Relaxed structures from a DFT study of Cu on Si's site in SiO2 (P3221)

They can include metastable forms, forms that only their symmetry keeps from distorting, and reference structures, such as a clean host or a free molecule. Many lattices were held, and may come from another functional. Learned potentials proposed many of the starting structures, and made any amorphous part.

A supercell with the defect (1 Cu, 96 O and 47 Si atoms, net moment 3 μB), relaxed in HSE06:
144
Lattice="-12.2981 4.2602 0 -2.4596 -12.7805 0 7.3788 4.2602 10.8321" pbc="T T T"
Si -6.066 -2.006 0.008
Si -1.161 -1.962 0.027
Si -8.535 2.263 0.007
O -12.007 -6.005 0.628
O -9.529 -1.765 0.646
O -4.623 -10.293 0.65
O -7.089 -6.031 0.658
O -2.169 -6.037 0.65
O -4.616 -1.762 0.662
O -11.998 2.543 0.651
O -7.081 2.505 0.653
O -9.553 -6.763 1.125
O -4.629 -6.78 1.128
O -4.624 1.745 1.148
O -2.158 -11.038 1.158
O -11.998 -2.49 1.152
O -7.072 -2.511 1.163
O -2.154 -2.474 1.19
O -9.546 1.779 1.168
Si -3.61 -10.787 1.806
Si -11.001 -6.513 1.781
Si -6.069 -6.527 1.805
Si -1.153 -6.521 1.804
Si -8.527 -2.269 1.804
Si -3.615 -2.248 1.83
Si -11.003 2.021 1.806
Si -6.071 2 1.806
O -11.533 -7.892 2.421
O -9.045 -3.651 2.446
O 0.773 -3.623 2.441
O -6.569 -7.9 2.481
O -1.657 -7.901 2.463
O -4.122 -3.627 2.484
O -6.6 0.628 2.459
O -1.661 0.612 2.455
O -10.92 -5.404 2.949
O -3.53 -9.663 2.96
O -5.988 -5.396 2.952
O -1.086 -5.394 2.956
O -8.463 -1.149 2.963
O -3.552 -1.123 2.985
O 1.343 -1.118 2.963
O -5.984 3.122 2.96
Si -7.519 -8.525 3.627
Si -2.602 -8.521 3.615
Si -9.984 -4.268 3.602
Si -5.071 -4.259 3.627
Si -0.15 -4.257 3.603
Si -7.538 -0.004 3.611
Si -2.595 0.003 3.619
Si -10.013 4.285 3.585
O -3.547 -7.381 4.247
O -10.919 -3.126 4.243
O -8.501 1.122 4.245
O 1.367 1.172 4.24
O -8.462 -7.387 4.263
O -6.018 -3.129 4.275
O -1.085 -3.126 4.262
O -3.517 1.161 4.253
O -9.089 3.649 4.739
O -1.678 -9.127 4.791
O -9.056 -4.89 4.766
O -4.155 -4.893 4.793
O 0.793 -4.884 4.753
O -6.603 -0.625 4.767
O -1.66 -0.622 4.776
O -4.142 3.633 4.805
Si -8.535 -6.265 5.419
Si -3.632 -6.279 5.423
Si 1.3 -6.266 5.402
Si -6.089 -2 5.428
Si -1.147 -2.006 5.422
Si -8.544 2.276 5.373
Si -3.539 2.276 5.419
Si 1.321 2.273 5.419
O -7.034 2.625 5.873
O -2.056 2.525 6.003
O 2.786 2.509 6.045
O -7.079 -6.018 6.059
O -2.183 -6.031 6.077
O -9.551 -1.767 6.065
O -4.629 -1.762 6.065
O 0.314 -1.78 6.061
O -4.638 -6.804 6.572
O 0.285 -6.767 6.551
O -7.096 -2.495 6.59
O -2.161 -2.496 6.576
O 2.802 -2.462 6.585
O 0.353 1.756 6.604
O -7.07 6.026 6.59
O -4.367 1.73 6.715
Si -6.089 -6.539 7.221
Si -1.155 -6.516 7.221
Si -8.56 -2.287 7.226
Si -3.617 -2.253 7.221
Si 1.331 -2.256 7.221
Cu -6.066 1.986 7.224
Si -1.115 2.01 7.216
Si 3.767 2 7.222
O -6.681 0.384 7.735
O -9.074 -3.685 7.839
O -1.659 -7.889 7.891
O -4.134 -3.634 7.867
O 0.836 -3.644 7.87
O -1.668 0.639 7.851
O 3.24 0.618 7.853
O -4.185 4.866 7.859
O 3.763 -5.475 8.439
O -5.992 -5.42 8.38
O -1.062 -5.383 8.365
O -3.536 -1.131 8.376
O 1.374 -1.137 8.382
O -1.071 3.128 8.378
O 3.817 3.104 8.4
O -6.139 3.155 8.565
Si 2.294 -8.526 9.024
Si -5.066 -4.268 9.021
Si -0.123 -4.253 9.019
Si -7.576 -0.057 9.026
Si -2.6 0.014 9.013
Si 2.317 0.001 9.023
Si -0.14 4.263 9.04
Si -5.077 4.281 9.069
O -1.062 -3.108 9.649
O 3.849 -3.114 9.635
O 1.368 -7.368 9.651
O -6.009 -3.133 9.666
O -3.535 1.145 9.674
O 1.388 1.14 9.676
O -5.99 5.441 9.705
O -1.084 5.394 9.689
O -4.127 -4.881 10.18
O 0.789 -4.877 10.195
O -6.628 -0.634 10.196
O -1.658 -0.612 10.167
O 3.252 -0.624 10.179
O 0.79 3.635 10.199
O -4.101 3.663 10.195
O 5.685 3.667 10.204
Si 1.303 -6.265 10.828
Si -6.083 -2.013 10.825
Si -1.152 -1.996 10.815
Si 3.767 -2.01 10.814
Si -3.605 2.266 10.831

A supercell with the defect (1 Cu, 96 O and 47 Si atoms, net moment 1 μB), relaxed in HSE06:
144
Lattice="-12.2981 4.2602 0 -2.4596 -12.7805 0 7.3788 4.2602 10.8321" pbc="T T T"
Si -6.07 -10.521 0.003
Si -13.472 -6.302 0.022
Si -6.066 -2.014 0.005
Si -1.154 -1.926 0.045
Si -8.532 2.271 0.01
O -12.008 -6.015 0.626
O -7.089 -5.974 0.637
O -9.541 -1.778 0.637
O -4.614 -10.309 0.663
O -2.183 -6.039 0.658
O -4.617 -1.789 0.665
O -7.079 2.508 0.661
O -12.003 2.59 0.688
O -4.64 -6.756 1.138
O -9.544 -6.745 1.117
O -12.01 -2.515 1.123
O -7.081 -2.525 1.149
O -2.137 -11.091 1.203
O -2.15 -2.476 1.194
O -4.619 1.744 1.154
O -9.552 1.794 1.164
Si -3.598 -10.812 1.813
Si -10.993 -6.515 1.776
Si -6.085 -6.492 1.789
Si -1.156 -6.535 1.793
Si -8.536 -2.279 1.792
Si -3.614 -2.27 1.83
Si -11.001 2.035 1.82
Si -6.069 1.995 1.81
O -11.515 -7.901 2.412
O -6.616 -7.871 2.429
O -9.049 -3.659 2.442
O 0.771 -3.615 2.438
O -1.642 0.573 2.439
O -1.665 -7.913 2.456
O -4.117 -3.643 2.498
O -6.598 0.624 2.465
O -1.068 -5.412 2.949
O -8.467 -1.157 2.946
O -3.527 -9.692 2.98
O -10.919 -5.412 2.952
O -6.011 -5.384 2.959
O -3.562 -1.138 2.984
O 1.361 -1.121 2.992
O -5.974 3.115 2.967
Si -7.52 -8.509 3.6
Si -2.602 -8.529 3.615
Si -9.982 -4.275 3.603
Si -5.081 -4.26 3.638
Si -0.144 -4.266 3.596
Si -7.56 -0.002 3.602
Si -2.575 -0.033 3.598
Si -9.989 4.29 3.589
O -10.918 -3.135 4.246
O -8.551 1.124 4.197
O -3.465 1.178 4.203
O 1.398 1.188 4.237
O -8.458 -7.4 4.282
O -3.55 -7.393 4.251
O -6.018 -3.119 4.281
O -1.092 -3.146 4.262
O 0.803 -4.888 4.745
O -9.063 3.666 4.746
O -4.066 3.67 4.735
O -1.67 -9.121 4.794
O -9.049 -4.897 4.762
O -4.174 -4.909 4.804
O -6.64 -0.619 4.776
O -1.663 -0.64 4.775
Si -8.542 2.266 5.345
Si -3.435 2.326 5.315
Si -8.53 -6.266 5.429
Si -3.641 -6.292 5.431
Si 1.302 -6.27 5.4
Si -6.105 -1.988 5.434
Si -1.155 -2.029 5.423
Si 1.343 2.283 5.417
O -7.012 2.482 5.815
O -2.03 2.599 6.033
O -7.074 -6.021 6.07
O -2.195 -6.034 6.088
O -9.55 -1.777 6.067
O 0.302 -1.798 6.066
O -4.641 -1.736 6.06
O 2.795 2.532 6.061
O 0.28 -6.761 6.546
O -4.644 -6.829 6.579
O -7.099 -2.491 6.604
O -2.182 -2.509 6.568
O 2.8 -2.46 6.565
O -4.309 1.672 6.578
O 0.364 1.752 6.591
O -7.067 6.029 6.599
Si -6.093 -6.56 7.234
Si -1.155 -6.507 7.226
Si -8.565 -2.287 7.239
Si 1.337 -2.261 7.216
Si -3.635 -2.245 7.214
Si -1.085 2.019 7.229
Si 3.775 2.008 7.236
Cu -6.264 2.018 7.333
O -9.072 -3.692 7.846
O -1.676 0.65 7.823
O -1.648 -7.882 7.904
O -4.165 -3.622 7.859
O 0.854 -3.648 7.878
O -6.573 0.376 7.905
O 3.242 0.621 7.85
O -4.197 4.841 7.856
O 3.735 -5.477 8.45
O -5.984 -5.442 8.394
O -1.055 -5.372 8.368
O -3.536 -1.121 8.366
O 1.376 -1.132 8.368
O -1.038 3.12 8.401
O 3.826 3.1 8.424
O -6.174 3.183 8.652
Si 2.294 -8.516 9.039
Si -5.072 -4.272 9.023
Si -0.112 -4.245 9.026
Si -2.609 0.032 8.995
Si 2.316 0.002 9.016
Si -7.594 -0.081 9.068
Si -5.106 4.292 9.088
Si -0.121 4.271 9.058
O 1.361 -7.351 9.645
O -1.047 -3.088 9.643
O -3.535 1.188 9.624
O -6.021 -3.148 9.68
O 3.813 -3.131 9.652
O 1.382 1.147 9.659
O -1.076 5.393 9.699
O -5.953 5.517 9.697
O -4.109 -4.874 10.17
O 0.79 -4.869 10.212
O -1.672 -0.589 10.154
O 3.242 -0.621 10.179
O 0.809 3.645 10.217
O -4.109 3.692 10.219
O 5.668 3.707 10.246
O -6.708 -0.675 10.281
Si -1.151 -1.97 10.802
Si 3.757 -2.008 10.813
Si -3.619 2.279 10.815
